Relaxed point defects in ScS2Ag (P3m1)

Each is one defect in a periodic cell, named by the atoms that it adds and removes. Nearby atoms may have rearranged, and its site needn't be the most stable one. Unless it was free, the lattice is the bulk crystal's, which may come from another functional.

One S vacancy (Ag12S23Sc12, charge +2), relaxed in r2SCAN:
47
Lattice="7.5598 0 -6.7503 -3.7799 6.547 -6.7503 3.7799 6.547 6.7503" pbc="T T T"
Ag 5.673 4.647 -9.906
Ag 1.821 5.388 -9.688
S 3.786 4.449 -8.165
S 1.972 7.585 -8.172
Sc -0.049 6.532 -6.779
Sc 5.68 3.28 -6.721
Sc 1.9 9.801 -6.726
Sc 3.562 6.414 -6.507
Sc 5.674 10.068 -6.509
S 3.768 2.195 -5.412
S 7.593 2.19 -5.424
S -1.923 5.467 -5.427
S 5.677 5.513 -5.431
S 0.001 8.692 -5.427
S 3.835 8.689 -5.431
S 7.505 8.691 -5.431
S 1.729 5.361 -5.332
S 5.678 12.181 -5.338
Ag 6.855 2.579 -3.155
Ag 0.684 9.144 -3.158
Ag 3.874 2.131 -2.986
Ag -0.001 2.294 -2.987
Ag 5.786 5.414 -2.994
Ag 3.68 8.669 -2.992
Ag 7.534 8.856 -2.995
Ag 1.784 11.953 -2.989
Ag 1.985 5.435 -2.933
Ag 9.423 5.553 -2.938
S 1.888 1.085 -1.535
S 3.833 4.342 -1.495
S 5.666 7.636 -1.53
S 9.437 7.692 -1.497
S 3.736 10.877 -1.49
S 7.634 4.312 -1.419
S -0.003 4.455 -1.421
S 1.805 7.6 -1.422
S -0.083 10.857 -1.421
Sc 0.014 0.048 -0.038
Sc 1.925 3.231 -0.038
Sc 3.837 6.537 -0.021
Sc 7.541 6.595 -0.02
Sc 1.879 9.817 0.028
Sc 5.638 9.769 -0.018
Sc 0.227 6.418 0.236
S 5.699 5.451 1.335
S 3.769 8.699 1.337
S 2.049 5.348 1.413

One Ag vacancy (Ag11S24Sc12, charge -1), loosely relaxed in r2SCAN:
47
Lattice="7.5598 0 -6.7503 -3.7799 6.547 -6.7503 3.7799 6.547 6.7503" pbc="T T T"
Ag 1.911 5.563 -9.728
Ag 5.631 5.587 -9.734
S 3.779 4.356 -8.211
S 1.907 7.648 -8.186
S 5.647 7.655 -8.186
Sc 7.569 0.054 -6.711
Sc 5.712 3.24 -6.717
Sc 1.899 3.267 -6.729
Sc 0.028 6.561 -6.738
Sc 3.783 6.554 -6.744
Sc 7.532 6.56 -6.744
Sc 1.894 9.811 -6.746
Sc 5.66 9.818 -6.745
S 3.782 2.173 -5.412
S 7.556 2.183 -5.355
S 1.898 5.445 -5.397
S 5.669 5.444 -5.403
S -1.887 5.456 -5.407
S -0.007 8.731 -5.403
S 3.78 8.726 -5.384
S 7.562 8.733 -5.401
S 5.675 11.998 -5.403
Ag -0.001 2.185 -2.964
Ag 3.887 2.152 -2.987
Ag 5.741 5.4 -2.976
Ag 9.346 5.4 -2.987
Ag 1.89 5.476 -2.973
Ag -0.093 8.724 -2.975
Ag 3.778 8.736 -2.965
Ag 7.546 8.734 -2.975
Ag 1.895 11.997 -2.972
S 1.91 1.096 -1.481
S -0.019 4.378 -1.486
S 3.768 4.365 -1.46
S 5.663 7.624 -1.458
S 9.441 7.618 -1.483
S 1.877 7.65 -1.461
S -0.001 10.921 -1.46
S 3.791 10.914 -1.46
S 7.557 4.342 -1.435
Sc 1.839 3.253 0.033
Sc 3.768 6.542 0.019
Sc 7.561 6.514 0.012
Sc 1.892 9.832 0.019
S 1.882 5.451 1.339
S 5.66 5.448 1.353
S 3.78 8.723 1.353

One Sc vacancy (Ag12S24Sc11, charge -3), relaxed in r2SCAN:
47
Lattice="7.5598 0 -6.7503 -3.7799 6.547 -6.7503 3.7799 6.547 6.7503" pbc="T T T"
Ag 5.685 5.416 -9.686
Ag 1.802 5.466 -9.696
Ag 3.834 8.785 -9.705
S 3.753 4.368 -8.219
S 1.913 7.649 -8.217
S 5.675 7.615 -8.219
Sc 3.786 6.542 -6.795
Sc 5.76 3.212 -6.72
Sc -0.086 6.497 -6.708
Sc 5.681 9.922 -6.727
S 3.8 2.204 -5.414
S 7.561 2.244 -5.361
S 1.922 5.444 -5.427
S 5.667 5.462 -5.432
S 0.034 8.699 -5.411
S 3.775 8.707 -5.434
S 7.523 8.713 -5.417
S 5.606 11.954 -5.352
S -1.807 5.403 -5.34
Ag 3.644 2.1 -3.02
Ag 1.952 5.496 -3
Ag 5.611 5.521 -3.007
Ag 3.773 8.708 -3.003
Ag 7.686 8.673 -3.022
Ag 0.002 8.925 -3.022
S 0.043 4.338 -1.465
S 3.798 4.369 -1.463
S 7.556 4.407 -1.469
S 1.887 7.619 -1.46
S 5.646 7.65 -1.46
S 9.361 7.688 -1.459
S 3.741 10.888 -1.452
S 1.978 1.125 -1.442
S 0.001 10.832 -1.438
Sc 5.68 3.274 -0.008
Sc 0.002 6.535 -0.009
Sc 3.786 6.541 -0.008
Sc 5.669 9.816 -0.001
Sc 1.839 3.195 0.075
Sc 7.658 6.528 0.07
Sc 1.86 9.899 0.085
S 5.662 5.442 1.351
S 1.893 5.465 1.353
S 3.792 8.711 1.359
Ag 2.254 5.661 3.764
Ag 5.28 5.692 3.752
Ag 3.783 8.33 3.779

One interstitial S atom (Ag12S25Sc12, charge -2), loosely relaxed in r2SCAN:
49
Lattice="7.5598 0 -6.7503 -3.7799 6.547 -6.7503 3.7799 6.547 6.7503" pbc="T T T"
Sc 3.985 6.586 -12.916
Ag 1.544 5.979 -9.884
Ag 5.88 5.346 -9.602
S 3.608 4.488 -8.369
S 5.668 7.62 -8.139
S 1.732 7.622 -8.047
Sc 5.457 3.323 -7.019
Sc 7.513 6.469 -6.78
Sc 3.77 6.596 -6.754
Sc 5.74 9.781 -6.758
Sc -0.18 6.664 -6.139
S 3.666 2.185 -5.56
S 5.589 5.418 -5.471
S 7.581 8.624 -5.452
S 7.062 2.399 -5.417
S 1.91 5.383 -5.426
S 3.827 8.772 -5.443
S 5.595 12.006 -5.444
S -1.849 4.899 -5.299
S 0.441 9.023 -5.35
S -1.914 7.66 -4.58
Ag 0.345 1.87 -3.09
Ag 3.541 2.156 -3.097
Ag 1.672 4.826 -3.131
Ag 6.916 2.227 -3.023
Ag 5.653 5.252 -3.039
Ag 3.581 8.865 -3.025
Ag 7.73 8.871 -3.038
Ag 0.296 9.168 -2.946
S 5.647 7.621 -1.652
S 7.722 4.383 -1.615
S 1.841 7.457 -1.594
S 9.477 7.68 -1.599
S 3.786 4.287 -1.526
S 3.695 10.935 -1.534
S 0.073 4.219 -1.358
S 0.056 11.035 -1.307
S 1.893 1.073 -1.166
Sc 5.831 3.404 -0.185
Sc 3.805 6.482 -0.168
Sc 7.592 6.602 -0.211
Sc 1.918 9.618 -0.173
Sc 5.579 9.809 -0.172
Sc 1.849 3.071 0.557
S 5.746 5.542 1.22
S 3.819 8.611 1.235
S 1.927 5.49 1.332
Ag 2.494 5.557 3.645
Ag 5.898 5.869 3.651

One interstitial Ag atom (Ag13S24Sc12, charge +1), relaxed in r2SCAN:
49
Lattice="7.5598 0 -6.7503 -3.7799 6.547 -6.7503 3.7799 6.547 6.7503" pbc="T T T"
Ag 5.656 4.688 -9.877
Ag 1.767 5.5 -9.747
S 3.759 4.4 -8.18
S 1.916 7.628 -8.196
S 5.67 7.633 -8.119
Sc 5.644 3.286 -6.751
Sc 0.028 6.532 -6.785
Sc 1.888 3.264 -6.727
Sc 7.535 6.549 -6.678
Sc 3.803 6.562 -6.678
Sc 1.923 9.83 -6.741
Sc 5.683 9.787 -6.687
S 3.778 2.177 -5.404
S 7.571 2.164 -5.424
S 5.667 5.428 -5.359
S -1.886 5.465 -5.427
S 1.868 5.453 -5.406
S -0.007 8.714 -5.424
S 3.774 8.736 -5.36
S 7.579 8.724 -5.357
S 5.689 12.011 -5.41
Ag -1.911 7.642 -3.818
Ag 6.85 2.619 -3.146
Ag 0.671 9.084 -3.127
Ag 3.817 2.197 -2.98
Ag -0.029 2.253 -2.979
Ag 1.949 5.407 -2.992
Ag 9.495 5.521 -2.987
Ag 1.871 11.984 -2.978
Ag 5.694 5.433 -2.941
Ag 3.72 8.72 -2.943
Ag 7.577 8.815 -2.94
S 1.887 1.091 -1.474
S 3.79 4.359 -1.461
S 5.669 7.638 -1.466
S 9.444 7.646 -1.471
S 3.772 10.898 -1.466
S 0.001 4.391 -1.442
S 7.593 4.36 -1.433
S 1.872 7.604 -1.425
S -0.018 10.89 -1.45
Sc 1.891 3.294 -0.024
Sc 3.792 6.542 0.027
Sc 7.561 6.548 0.02
Sc 1.891 9.788 0.012
S 1.902 5.425 1.348
S 5.68 5.45 1.349
S 3.784 8.716 1.351
Sc 3.759 6.525 6.712

One interstitial Sc atom (Ag12S24Sc13, charge +3), loosely relaxed in r2SCAN:
49
Lattice="7.5598 0 -6.7503 -3.7799 6.547 -6.7503 3.7799 6.547 6.7503" pbc="T T T"
Sc 3.801 6.536 -10.038
S 3.805 4.497 -8.289
S 2.004 7.55 -8.275
S 5.548 7.597 -8.281
Sc 1.911 3.306 -6.743
Sc 5.661 3.253 -6.709
Sc 7.538 6.535 -6.744
Sc 0.001 6.572 -6.708
Sc 1.923 9.792 -6.725
Sc 5.696 9.796 -6.678
Sc 3.795 6.541 -6.615
S 0.073 8.713 -5.351
S 3.766 2.253 -5.336
S 5.7 5.437 -5.329
S 1.88 5.454 -5.327
S 3.783 8.73 -5.305
S 7.528 8.659 -5.33
S 7.556 2.025 -5.133
S -2.001 5.556 -5.111
S 5.832 12.052 -5.104
Ag -0.193 4.401 -3.779
Ag 7.418 4.063 -3.699
Ag 3.949 11.09 -3.749
Ag 4.588 2.624 -3.071
Ag 5.155 5.672 -2.974
Ag -0.003 8.004 -3.031
Ag 6.916 9.101 -3.024
Ag 2.169 5.778 -2.929
Ag 3.875 8.369 -2.892
S 1.927 1.109 -1.365
S 9.406 7.642 -1.353
S 0.022 4.317 -1.302
S 3.738 4.334 -1.326
S 7.61 4.413 -1.263
S 5.733 7.597 -1.302
S 1.895 7.705 -1.304
S 0.008 10.855 -1.339
S 3.723 10.913 -1.28
Sc 3.777 6.53 0.114
Sc 1.879 3.216 0.172
Sc 7.639 6.558 0.222
Sc 1.853 9.873 0.222
S 1.855 5.442 1.435
S 5.695 5.424 1.444
S 3.811 8.748 1.437
Ag 2.187 5.601 3.836
Ag 5.226 5.666 3.813
Ag 3.759 8.216 3.81
Sc 3.789 6.544 6.674

One interstitial Sc atom (Ag12S24Sc13, charge +2, atomic moments summing to 0.7 μB), relaxed in r2SCAN:
49
Lattice="7.5598 0 -6.7503 -3.7799 6.547 -6.7503 3.7799 6.547 6.7503" pbc="T T T"
Sc 3.809 6.535 -10.018
S 3.809 4.428 -8.285
S 1.943 7.581 -8.274
S 5.604 7.635 -8.269
Sc 3.785 6.537 -6.764
Sc 1.93 3.316 -6.737
Sc 5.652 3.261 -6.701
Sc -3.773 6.538 -6.745
Sc 7.523 6.542 -6.743
Sc 0.013 6.575 -6.698
Sc 1.921 9.761 -6.734
Sc 5.701 9.792 -6.669
S 3.763 2.237 -5.329
S 1.911 5.46 -5.333
S 5.672 5.462 -5.341
S 0.058 8.729 -5.343
S 3.784 8.701 -5.325
S 7.545 8.659 -5.324
S 7.548 2.062 -5.143
S -1.96 5.544 -5.13
S 5.8 12.022 -5.105
Ag -0.163 4.403 -3.783
Ag 3.919 11.049 -3.759
Ag 7.413 4.112 -3.72
Ag 4.579 2.656 -3.079
Ag 5.154 5.67 -2.973
Ag 0.028 8.026 -3.03
Ag 6.883 9.073 -3.031
Ag 2.179 5.79 -2.936
Ag 3.878 8.344 -2.911
S 1.913 1.11 -1.346
S 0.017 4.32 -1.304
S 3.725 4.345 -1.313
S 7.608 4.406 -1.267
S 5.723 7.583 -1.286
S 9.414 7.633 -1.333
S 1.908 7.71 -1.293
S 0.016 10.864 -1.326
S 3.735 10.911 -1.281
Sc 3.773 6.528 0.125
Sc 1.862 3.215 0.177
Sc 7.65 6.541 0.229
Sc 1.865 9.889 0.223
S 1.852 5.449 1.441
S 5.688 5.41 1.443
S 3.821 8.745 1.441
Ag 2.203 5.606 3.839
Ag 5.218 5.675 3.811
Ag 3.75 8.221 3.817

S in place of one Ag atom (Ag11S25Sc12, charge +3), loosely relaxed in r2SCAN:
48
Lattice="7.5598 0 -6.7503 -3.7799 6.547 -6.7503 3.7799 6.547 6.7503" pbc="T T T"
Ag 5.601 5.535 -9.659
Ag 1.607 5.77 -9.662
S 3.676 4.468 -8.253
S 1.852 7.732 -8.057
S 5.657 7.738 -8.055
Sc 5.534 3.42 -6.877
Sc 1.833 3.359 -6.707
Sc -0.059 6.555 -6.723
Sc 3.733 6.601 -6.682
Sc 7.534 13.004 -6.652
Sc 1.727 9.723 -6.456
Sc 5.825 9.693 -6.413
S 7.548 2.353 -5.426
S 1.839 5.493 -5.365
S 5.676 5.474 -5.443
S 3.784 2.437 -5.277
S -1.919 5.442 -5.343
S 7.684 8.628 -5.263
S -0.212 8.757 -5.327
S 3.756 8.776 -5.315
S 5.622 11.982 -5.313
S 7.58 2.454 -3.387
Ag -0.081 7.869 -3.065
Ag 5.455 5.727 -3.047
Ag 3.732 1.921 -2.902
Ag 1.969 5.465 -2.931
Ag 3.966 8.596 -2.887
Ag 7.933 8.877 -2.881
Ag 1.696 11.878 -2.944
S 7.706 4.278 -2.733
S 3.938 4.34 -1.492
S -0.026 4.369 -1.547
S 1.934 7.675 -1.474
S 3.725 10.918 -1.458
S 1.771 1.068 -1.444
S 5.831 7.627 -1.387
S 9.415 7.601 -1.267
S -0.085 10.863 -1.297
Sc 1.949 3.361 -0.229
Sc 0.006 6.556 -0.016
Sc 3.858 6.563 -0.048
Sc 1.954 9.79 0.09
Sc 7.577 6.819 0.363
S 1.937 5.456 1.231
S 5.71 5.443 1.375
S 3.828 8.698 1.361
Ag 2.553 4.975 3.479
Ag 3.481 8.627 3.764

S in place of one Ag atom (Ag11S25Sc12, charge +1, atomic moments summing to 1.5 μB), loosely relaxed in r2SCAN:
48
Lattice="7.5598 0 -6.7503 -3.7799 6.547 -6.7503 3.7799 6.547 6.7503" pbc="T T T"
Ag 5.664 5.679 -9.719
Ag 1.719 5.79 -9.718
S 3.676 4.468 -8.3
S 1.871 7.695 -7.982
S 5.603 7.659 -8.036
Sc 5.531 3.381 -7.022
Sc 7.56 6.574 -6.72
Sc -0.038 6.578 -6.642
Sc 3.733 6.56 -6.603
Sc 5.681 9.787 -6.565
Sc 1.891 9.863 -6.523
S 7.538 2.205 -5.629
S 3.822 2.305 -5.43
S 5.668 5.4 -5.412
S -1.97 5.474 -5.394
S 5.725 12.062 -5.367
S 1.848 5.44 -5.341
S 7.602 8.707 -5.329
S -0.108 8.797 -5.348
S 3.772 8.724 -5.247
S 7.345 2.336 -3.677
Ag 6.283 4.633 -3.224
Ag 4.285 2.035 -3.083
Ag -0.024 2.146 -2.962
Ag 9.303 5.333 -2.986
Ag -0.254 8.329 -2.988
Ag 2.013 5.43 -2.914
Ag 7.496 8.754 -2.904
Ag 1.747 12.014 -2.87
Ag 3.862 8.715 -2.823
S 1.917 1.132 -1.49
S 0 4.411 -1.549
S 3.922 4.407 -1.495
S 9.444 7.626 -1.502
S 1.861 7.668 -1.452
S -0.06 10.809 -1.473
S 5.699 7.606 -1.413
S 3.762 10.968 -1.431
S 7.584 4.404 -1.207
Sc 2.031 3.39 -0.196
Sc 0.007 12.94 -0.159
Sc 3.796 6.577 0.019
Sc 1.89 9.822 0.043
Sc 5.626 9.826 -0.004
Sc 7.536 6.604 0.136
S 1.89 5.419 1.322
S 3.774 8.741 1.357
S 5.649 5.531 1.462

S in place of one Ag atom (Ag11S25Sc12, charge +2, atomic moments summing to 0.7 μB), loosely relaxed in r2SCAN:
48
Lattice="7.5598 0 -6.7503 -3.7799 6.547 -6.7503 3.7799 6.547 6.7503" pbc="T T T"
Ag 1.549 5.747 -9.731
Ag 5.617 5.553 -9.638
S 3.672 4.461 -8.242
S 5.684 7.691 -8.057
S 1.842 7.648 -8.043
Sc 5.547 3.426 -6.854
Sc 1.823 3.368 -6.709
Sc -0.058 6.54 -6.687
Sc 3.763 6.58 -6.656
Sc 7.547 13.012 -6.679
Sc 1.741 9.73 -6.567
Sc 5.804 9.709 -6.516
S 7.548 2.377 -5.431
S 5.68 5.471 -5.403
S 3.752 8.792 -5.352
S 5.616 11.987 -5.368
S 3.781 2.415 -5.281
S -1.932 5.454 -5.311
S 1.85 5.496 -5.336
S 7.649 8.657 -5.293
S -0.15 8.766 -5.341
S 7.492 2.332 -3.378
Ag -0.07 7.93 -3.069
Ag 5.522 5.695 -2.992
Ag 1.721 12.008 -2.983
Ag 3.769 1.924 -2.902
Ag 1.937 5.491 -2.914
Ag 3.947 8.619 -2.919
Ag 7.961 8.929 -2.919
S 7.65 4.111 -2.517
S -0.014 4.348 -1.522
S 3.89 4.337 -1.516
S 1.926 7.688 -1.464
S 1.79 1.089 -1.425
S 5.808 7.66 -1.402
S 3.721 10.93 -1.449
S 9.416 7.6 -1.301
S -0.014 10.865 -1.303
Sc 1.956 3.377 -0.164
Sc 3.84 6.562 -0.056
Sc 0.01 6.536 0.008
Sc 1.959 9.809 0.094
Sc 7.568 6.834 0.309
S 5.718 5.442 1.323
S 1.943 5.474 1.261
S 3.826 8.685 1.372
Ag 2.515 4.986 3.521
Ag 3.493 8.614 3.763

S in place of one Sc atom (Ag12S25Sc11, charge +1), loosely relaxed in r2SCAN:
48
Lattice="7.5598 0 -6.7503 -3.7799 6.547 -6.7503 3.7799 6.547 6.7503" pbc="T T T"
S 3.784 6.55 -12.874
Ag 5.638 5.264 -9.685
Ag 1.74 5.637 -9.689
Ag 3.889 8.733 -9.667
S 3.706 4.413 -8.186
S 5.672 7.555 -8.186
S 1.947 7.678 -8.155
Sc 5.576 3.268 -6.858
Sc 5.736 9.735 -6.852
Sc 0.048 6.635 -6.819
Sc 1.837 3.305 -6.715
Sc 7.562 6.472 -6.704
Sc 1.97 9.847 -6.694
Sc 3.793 6.545 -6.62
S 3.778 2.17 -5.443
S 5.689 5.35 -5.376
S 1.807 5.483 -5.373
S 0.021 8.741 -5.413
S 7.574 8.71 -5.435
S 3.876 8.788 -5.374
S 7.559 1.959 -5.34
S -2.076 5.554 -5.345
S 5.873 12.114 -5.344
Ag 3.473 2.313 -3.052
Ag 1.929 5.114 -2.98
Ag 5.946 5.613 -2.984
Ag 7.622 8.673 -3.003
Ag 0.095 8.807 -2.989
Ag 3.532 8.873 -2.972
S 1.964 1.106 -1.465
S -0.006 4.306 -1.454
S 3.879 4.387 -1.468
S 7.631 4.375 -1.461
S 1.882 7.537 -1.488
S 5.603 7.69 -1.498
S 9.396 7.697 -1.496
S -0.012 10.833 -1.495
S 3.744 10.96 -1.452
Sc 7.515 6.642 -0.159
Sc 1.826 9.732 -0.153
Sc 2.015 3.251 -0.121
Sc 3.789 6.554 0.044
S 1.898 5.352 1.336
S 5.775 5.5 1.334
S 3.694 8.784 1.331
Ag 5.279 5.643 3.702
Ag 2.224 5.706 3.711
Ag 3.861 8.306 3.701

Ag in place of one S atom (Ag13S23Sc12, charge +1), relaxed in r2SCAN:
48
Lattice="7.5598 0 -6.7503 -3.7799 6.547 -6.7503 3.7799 6.547 6.7503" pbc="T T T"
Ag 5.126 7.712 -10.887
Ag 1.922 5.35 -9.65
S 3.797 4.304 -8.205
S 1.871 7.595 -8.217
S 5.679 7.595 -8.225
Sc 5.57 3.305 -6.797
Sc 3.776 6.513 -6.793
Sc 5.693 9.719 -6.753
Sc 1.925 3.262 -6.704
Sc 0.016 6.494 -6.657
Sc 1.962 9.757 -6.748
S 1.931 5.434 -5.359
S 5.692 5.408 -5.378
S 3.816 8.658 -5.403
S 3.829 2.117 -5.325
S -1.861 5.421 -5.262
S 0.043 8.703 -5.333
S 7.562 8.66 -5.34
S 5.68 11.922 -5.343
Ag 6.187 1.357 -4.287
Ag 7.678 3.617 -4.312
Ag 3.232 9.003 -3.086
Ag 0.456 2.505 -3.008
Ag 6.141 5.837 -3.041
Ag 3.603 2.263 -2.894
Ag 1.852 5.279 -2.931
Ag 9.519 5.585 -2.867
Ag 0.169 8.391 -2.922
Ag 7.699 8.613 -2.902
Ag 1.889 11.986 -2.918
S 7.592 4.305 -1.473
S 3.843 4.369 -1.422
S 1.987 7.573 -1.353
S 5.685 7.625 -1.377
S 0.054 10.816 -1.422
S 3.788 10.862 -1.38
S 1.858 1.058 -1.309
S 0.035 4.282 -1.294
S 9.572 7.625 -1.312
Sc 2.05 3.312 -0.004
Sc 0.004 6.538 0.001
Sc 7.589 6.482 0.014
Sc 0.054 12.861 0.034
Sc 3.872 6.499 0.113
Sc 1.925 9.78 0.17
S 1.909 5.411 1.442
S 5.745 5.376 1.405
S 3.846 8.669 1.418

Ag in place of one S atom (Ag13S23Sc12, charge +3), loosely relaxed in r2SCAN:
48
Lattice="7.5598 0 -6.7503 -3.7799 6.547 -6.7503 3.7799 6.547 6.7503" pbc="T T T"
Ag 5.64 4.725 -9.814
Ag 1.639 5.548 -9.658
S 3.746 4.481 -8.134
S 1.981 7.607 -8.103
Sc -0.03 6.503 -6.777
Sc 5.61 3.329 -6.717
Sc 1.96 9.847 -6.679
Sc 3.566 6.422 -6.431
Sc 5.694 10.057 -6.434
S 3.774 2.205 -5.365
S 7.571 2.222 -5.396
S -1.929 5.434 -5.386
S 5.671 5.51 -5.369
S 0.034 8.696 -5.384
S 3.842 8.698 -5.364
S 7.516 8.679 -5.368
S 1.708 5.369 -5.285
S 5.709 12.196 -5.299
Ag -1.892 7.633 -4.034
Ag 6.945 2.521 -3.072
Ag 0.609 9.115 -3.064
Ag 3.89 2.138 -2.946
Ag 0.022 2.305 -2.945
Ag 2.004 5.355 -2.889
Ag 5.899 5.428 -2.939
Ag 9.372 5.612 -2.915
Ag 3.66 8.613 -2.931
Ag 7.525 8.872 -2.934
Ag 1.832 11.937 -2.936
S 1.9 1.085 -1.487
S 3.866 4.339 -1.452
S 5.672 7.635 -1.48
S 9.441 7.715 -1.46
S 7.669 4.301 -1.37
S -0.01 4.46 -1.381
S 1.792 7.569 -1.386
S -0.086 10.86 -1.378
S 3.731 10.853 -1.442
Sc -0.006 0.051 -0.05
Sc 1.944 3.259 -0.052
Sc 3.849 6.532 0.029
Sc 7.554 6.606 0.027
Sc 1.872 9.747 0.046
Sc 5.631 9.761 0.047
Sc 0.223 6.407 0.304
S 5.717 5.462 1.391
S 3.758 8.69 1.386
S 2.064 5.319 1.452

Ag in place of one S atom (Ag13S23Sc12, charge -1), relaxed in r2SCAN:
48
Lattice="7.5598 0 -6.7503 -3.7799 6.547 -6.7503 3.7799 6.547 6.7503" pbc="T T T"
Ag 2.928 6.596 -10.159
Ag 5.517 4.808 -9.883
Ag 3.863 8.947 -9.17
S 3.591 4.543 -8.259
S 5.669 7.631 -7.954
S 1.834 7.709 -7.961
Sc 5.548 3.339 -7.126
Sc 1.815 3.307 -6.716
Sc -0.043 6.585 -6.668
Sc 7.572 6.57 -6.701
Sc 3.755 6.609 -6.554
Sc 5.711 9.833 -6.559
Sc 1.857 9.893 -6.502
S -1.988 5.45 -5.477
S 3.831 2.354 -5.396
S 5.698 5.359 -5.425
S 1.828 5.461 -5.317
S 7.629 8.741 -5.324
S -0.079 8.766 -5.271
S 5.669 12.091 -5.327
S 3.778 8.774 -5.222
Ag 7.206 2.451 -5.127
Ag -1.992 7.602 -4.089
Ag 6.826 4.965 -3.37
Ag 4.837 2.73 -3.19
Ag -0.071 2.123 -2.935
Ag 2.088 5.493 -2.91
Ag 7.457 8.844 -2.904
Ag 3.827 8.793 -2.795
Ag 1.769 12.016 -2.82
S -0.014 4.451 -1.599
S 9.337 7.605 -1.552
S 1.849 7.657 -1.459
S -0.122 10.908 -1.457
S 1.873 1.146 -1.431
S 3.828 4.368 -1.395
S 5.672 7.634 -1.369
S 3.771 10.987 -1.426
S 7.528 4.5 -1.095
Sc 1.869 3.315 -0.087
Sc 11.225 6.614 -0.142
Sc 1.87 9.804 -0.11
Sc 3.746 6.588 0.012
Sc 7.524 6.676 0.208
S 1.86 5.456 1.358
S 3.723 8.773 1.365
S 5.594 5.571 1.504
Ag 2.237 3.839 3.23

Ag in place of one S atom (Ag13S23Sc12, charge -3), loosely relaxed in r2SCAN:
48
Lattice="7.5598 0 -6.7503 -3.7799 6.547 -6.7503 3.7799 6.547 6.7503" pbc="T T T"
Ag 4.057 5.867 -10.307
Ag 3.966 8.433 -9.196
S 3.885 4.409 -8.155
S 1.826 7.699 -8.002
S 5.8 7.528 -7.879
Sc 0.003 6.528 -6.752
Sc 5.701 9.828 -6.69
Sc 5.861 3.294 -6.613
Sc 3.762 6.491 -6.644
Sc 1.925 9.871 -6.548
S 3.792 2.265 -5.375
S -1.843 5.419 -5.428
S -0.042 8.729 -5.402
S 1.854 5.423 -5.338
S 5.709 5.543 -5.276
S 3.805 8.705 -5.307
S 7.649 8.81 -5.297
S 5.623 11.9 -5.297
Ag 7.999 2.159 -5.111
Ag 5.683 1.101 -4.07
Ag 6.485 3.995 -3.591
Ag -0.919 7.914 -3.354
Ag 9.384 4.059 -3.33
Ag 3.382 2.617 -3.006
Ag -0.108 2.292 -2.932
Ag 1.956 5.425 -2.905
Ag 3.868 8.67 -2.883
Ag 7.664 8.785 -2.873
Ag 1.827 11.946 -2.874
S 1.91 1.106 -1.532
S -0.054 10.873 -1.478
S 3.831 10.94 -1.498
S 0.019 4.464 -1.436
S 3.963 4.475 -1.442
S 1.897 7.657 -1.45
S 5.749 7.653 -1.423
S 9.484 7.66 -1.346
S 7.506 4.461 -1.237
Sc 1.977 3.405 -0.184
Sc 5.679 9.859 -0.089
Sc 3.827 6.633 0.009
Sc 1.914 9.829 -0.047
Sc -0.003 13.056 -0.018
Sc 7.599 6.566 0.105
Sc 0.132 6.58 0.219
S 2.039 5.554 1.406
S 3.823 8.802 1.362
S 5.67 5.542 1.46

Ag in place of one S atom (Ag13S23Sc12, charge +2, atomic moments summing to 0.6 μB), loosely relaxed in r2SCAN:
48
Lattice="7.5598 0 -6.7503 -3.7799 6.547 -6.7503 3.7799 6.547 6.7503" pbc="T T T"
Ag 5.15 7.504 -10.665
Ag 1.845 5.238 -9.672
S 3.766 4.319 -8.231
S 1.886 7.589 -8.226
S 5.678 7.597 -8.192
Sc 5.534 3.331 -6.869
Sc 3.772 6.508 -6.768
Sc 1.969 9.761 -6.752
Sc 1.918 3.268 -6.679
Sc 0.016 6.504 -6.669
Sc 5.683 9.722 -6.736
S 1.917 5.44 -5.354
S 5.706 5.362 -5.381
S 0.018 8.71 -5.364
S 3.81 8.657 -5.393
S 5.697 11.951 -5.363
S 3.88 2.12 -5.341
S -1.902 5.447 -5.302
S 7.553 8.644 -5.342
Ag 6.124 1.332 -4.092
Ag 7.754 3.634 -4.061
Ag 6.034 5.922 -3.066
Ag 3.315 8.993 -3.06
Ag 0.441 2.52 -3.02
Ag 0.228 8.516 -2.951
Ag 3.538 2.295 -2.919
Ag 1.839 5.32 -2.928
Ag 9.653 5.712 -2.923
Ag 7.681 8.626 -2.909
Ag 1.944 12.004 -2.935
S 7.6 4.292 -1.5
S 3.881 4.388 -1.48
S 0.045 10.783 -1.472
S 1.972 7.565 -1.356
S 5.677 7.643 -1.361
S 3.767 10.853 -1.358
S 1.854 1.058 -1.337
S 0.039 4.274 -1.301
S 9.568 7.639 -1.323
Sc 2.111 3.334 -0.104
Sc 0.038 12.808 -0.059
Sc 0.01 6.512 0.011
Sc 7.589 6.483 -0.005
Sc 3.875 6.498 0.112
Sc 1.907 9.748 0.162
S 1.894 5.343 1.431
S 5.757 5.377 1.389
S 3.832 8.662 1.419

Ag in place of one Sc atom (Ag13S24Sc11, charge -2), loosely relaxed in r2SCAN:
48
Lattice="7.5598 0 -6.7503 -3.7799 6.547 -6.7503 3.7799 6.547 6.7503" pbc="T T T"
Ag 3.806 6.534 -12.006
Ag 5.657 5.411 -9.663
Ag 1.801 5.491 -9.678
Ag 3.841 8.738 -9.673
S 3.753 4.354 -8.256
S 5.699 7.625 -8.252
S 1.891 7.658 -8.252
Sc 5.711 3.261 -6.787
Sc -0.013 6.514 -6.766
Sc 3.784 6.548 -6.834
Sc 5.663 9.861 -6.798
S 1.935 5.441 -5.455
S 5.663 5.473 -5.464
S 3.774 8.703 -5.467
S 7.523 8.721 -5.45
S 3.803 2.198 -5.449
S 0.027 8.7 -5.44
S 7.564 2.455 -5.325
S -1.626 5.293 -5.309
S 5.439 11.865 -5.334
Ag 3.418 2.021 -3.09
Ag 7.835 8.604 -3.076
Ag 0.085 9.091 -3.078
Ag 2.033 5.49 -3.033
Ag 5.523 5.585 -3.045
Ag 3.74 8.653 -3.039
S 0.049 4.34 -1.495
S 3.806 4.334 -1.512
S 7.555 4.412 -1.515
S 1.87 7.617 -1.512
S 5.663 7.668 -1.515
S 3.74 10.88 -1.486
S 1.915 1.087 -1.39
S 9.428 7.668 -1.438
S 0.002 10.891 -1.414
Sc 3.788 6.53 -0.085
Sc 1.888 3.248 0.009
Sc 5.695 3.276 -0.037
Sc 0.009 6.523 -0.027
Sc 7.604 6.552 -0.021
Sc 1.87 9.828 0.003
Sc 5.66 9.821 -0.025
S 5.654 5.448 1.298
S 1.911 5.477 1.314
S 3.796 8.688 1.304
Ag 2.22 5.643 3.729
Ag 5.283 5.695 3.694
Ag 3.814 8.346 3.72
